Relaxed structures: Nb(110) on TiO2-ended SrTiO3(001) (cubic perovskite structure)

The metal film is strained to fit the substrate, and the learned potential PET-MAD placed it. DFT then relaxed the substrate's upper half and the film's two nearest planes, with the rest of the film rigid.

The substrate's slab alone (45 O, 15 Sr and 15 Ti atoms), relaxed in r2SCAN+rVV10:
75
Lattice="3.8971 3.8971 0 -11.6912 7.7941 0 0 0 30.2318" pbc="T T F"
O -1.949 1.948 5.5
O 1.948 1.948 5.5
O -5.846 5.846 5.5
O -1.949 5.846 5.5
O -5.846 9.743 5.5
Sr 0.001 0.001 5.688
Sr -3.896 3.898 5.688
Sr 0.001 3.898 5.688
Sr -7.793 7.795 5.688
Sr -3.896 7.795 5.688
Ti -1.947 1.949 7.4
O 0 1.949 7.447
Ti 1.95 1.949 7.4
O -5.844 3.897 7.447
O -1.947 3.897 7.447
O 1.95 3.897 7.447
O -7.794 5.846 7.447
Ti -5.844 5.846 7.4
O -3.897 5.846 7.447
Ti -1.947 5.846 7.4
O 0 5.846 7.447
O -9.741 7.794 7.447
O -5.844 7.794 7.447
O -7.794 9.743 7.447
Ti -5.844 9.743 7.4
Sr 0 0 9.417
O -1.949 1.948 9.417
O 1.949 1.949 9.417
Sr -3.897 3.897 9.417
Sr 0 3.897 9.417
O -5.846 5.846 9.417
O -1.949 5.846 9.417
Sr -7.794 7.794 9.417
Sr -3.897 7.794 9.417
O -5.846 9.743 9.417
Ti -1.972 1.967 11.331
Ti 1.925 1.966 11.331
O -5.83 3.888 11.349
O -7.783 5.838 11.35
Ti -5.87 5.863 11.332
Ti -1.972 5.863 11.331
O -5.827 7.785 11.35
Ti -5.869 9.759 11.331
O 0.012 1.942 11.352
O -1.936 3.888 11.354
O 1.969 3.889 11.351
O -3.885 5.834 11.354
O 0.012 5.831 11.35
O -9.732 7.785 11.353
O -7.783 9.727 11.351
O -1.933 1.936 13.314
O -5.836 5.834 13.311
O -1.929 5.839 13.313
O -9.728 9.732 13.314
O -5.831 9.727 13.314
Sr -0.019 0.015 13.421
Sr -3.918 3.914 13.422
Sr -0.018 3.913 13.42
Sr -7.815 7.809 13.422
Sr -3.919 7.808 13.423
Ti -2 5.891 15.15
Ti -5.899 9.787 15.15
O 0.046 1.919 15.245
Ti -2.001 1.995 15.15
Ti 1.896 1.994 15.151
O -1.909 3.861 15.237
O 1.989 3.86 15.24
O -7.751 5.813 15.243
O -3.849 5.816 15.237
O 0.045 5.815 15.243
Ti -5.899 5.891 15.15
O -9.707 7.754 15.238
O -5.805 7.753 15.242
O -1.907 7.759 15.243
O -7.75 9.707 15.243

The substrate's slab alone (45 O, 15 Sr and 15 Ti atoms), relaxed in r2SCAN+rVV10:
75
Lattice="3.8971 3.8971 0 -11.6912 7.7941 0 0 0 30.2318" pbc="T T F"
O -1.949 1.948 5.5
O 1.948 1.948 5.5
O -5.846 5.846 5.5
O -1.949 5.846 5.5
O -5.846 9.743 5.5
Sr 0.001 0.001 5.688
Sr -3.896 3.898 5.688
Sr 0.001 3.898 5.688
Sr -7.793 7.795 5.688
Sr -3.896 7.795 5.688
Ti -1.947 1.949 7.4
O 0 1.949 7.447
Ti 1.95 1.949 7.4
O -5.844 3.897 7.447
O -1.947 3.897 7.447
O 1.95 3.897 7.447
O -7.794 5.846 7.447
Ti -5.844 5.846 7.4
O -3.897 5.846 7.447
Ti -1.947 5.846 7.4
O 0 5.846 7.447
O -9.741 7.794 7.447
O -5.844 7.794 7.447
O -7.794 9.743 7.447
Ti -5.844 9.743 7.4
Sr 0 0 9.417
O -1.949 1.948 9.417
O 1.949 1.949 9.417
Sr -3.897 3.897 9.417
Sr 0 3.897 9.417
O -5.846 5.846 9.417
O -1.949 5.846 9.417
Sr -7.794 7.794 9.417
Sr -3.897 7.794 9.417
O -5.846 9.743 9.417
Ti -1.934 1.936 11.333
Ti -5.831 5.833 11.333
Ti -1.934 5.833 11.333
Ti -9.728 9.73 11.333
Ti -5.831 9.73 11.333
O -0.007 1.956 11.353
O -5.855 3.903 11.353
O -1.958 3.903 11.353
O 1.94 3.903 11.353
O -7.801 5.853 11.353
O -3.904 5.853 11.353
O -0.007 5.853 11.353
O -9.752 7.8 11.353
O -5.855 7.8 11.353
O -7.801 9.75 11.353
O -1.961 1.96 13.315
O 1.936 1.96 13.315
O -5.858 5.858 13.315
O -1.961 5.858 13.315
O -5.858 9.755 13.315
Sr -3.88 3.88 13.422
Sr 0.018 3.88 13.422
Sr -7.777 7.777 13.422
Sr -3.88 7.777 13.422
Sr -7.777 11.674 13.422
Ti -1.9 1.9 15.153
O -0.041 1.986 15.243
O -5.883 3.938 15.243
O -1.986 3.938 15.243
O 1.911 3.938 15.243
Ti -5.797 5.797 15.153
Ti -1.9 5.797 15.153
O -7.836 5.883 15.243
O -3.939 5.883 15.243
O -0.041 5.883 15.243
O -9.78 7.835 15.243
O -5.883 7.835 15.243
Ti -9.694 9.694 15.153
Ti -5.797 9.694 15.153
O -7.836 9.78 15.243

The strained film alone (40 Nb atoms), relaxed in r2SCAN+rVV10:
40
Lattice="3.8971 3.8971 0 -11.6912 7.7941 0 0 0 30.2318" pbc="T T F"
Nb -0.81 2.433 17.56
Nb 2.308 3.602 17.56
Nb -3.148 3.992 17.56
Nb -0.03 5.161 17.56
Nb -5.486 5.551 17.56
Nb -2.368 6.72 17.56
Nb -7.824 7.11 17.56
Nb -4.707 8.279 17.56
Nb -10.163 8.669 17.56
Nb -7.045 9.838 17.56
Nb -0.033 0.289 19.816
Nb -2.371 1.848 19.816
Nb 0.747 3.017 19.816
Nb -4.709 3.407 19.816
Nb -1.591 4.576 19.816
Nb -7.047 4.966 19.816
Nb -3.93 6.135 19.816
Nb -9.386 6.524 19.816
Nb -6.268 7.694 19.816
Nb -8.606 9.252 19.816
Nb -0.813 2.432 22.171
Nb 2.305 3.601 22.171
Nb -3.151 3.991 22.171
Nb -0.034 5.16 22.171
Nb -5.489 5.55 22.171
Nb -2.372 6.719 22.171
Nb -7.828 7.108 22.171
Nb -4.71 8.277 22.171
Nb -10.166 8.667 22.171
Nb -7.048 9.836 22.171
Nb -0.034 0.288 24.502
Nb -2.372 1.847 24.502
Nb 0.746 3.016 24.502
Nb -4.71 3.406 24.502
Nb -1.592 4.575 24.502
Nb -7.048 4.965 24.502
Nb -3.931 6.134 24.502
Nb -9.387 6.524 24.502
Nb -6.269 7.693 24.502
Nb -8.607 9.252 24.502
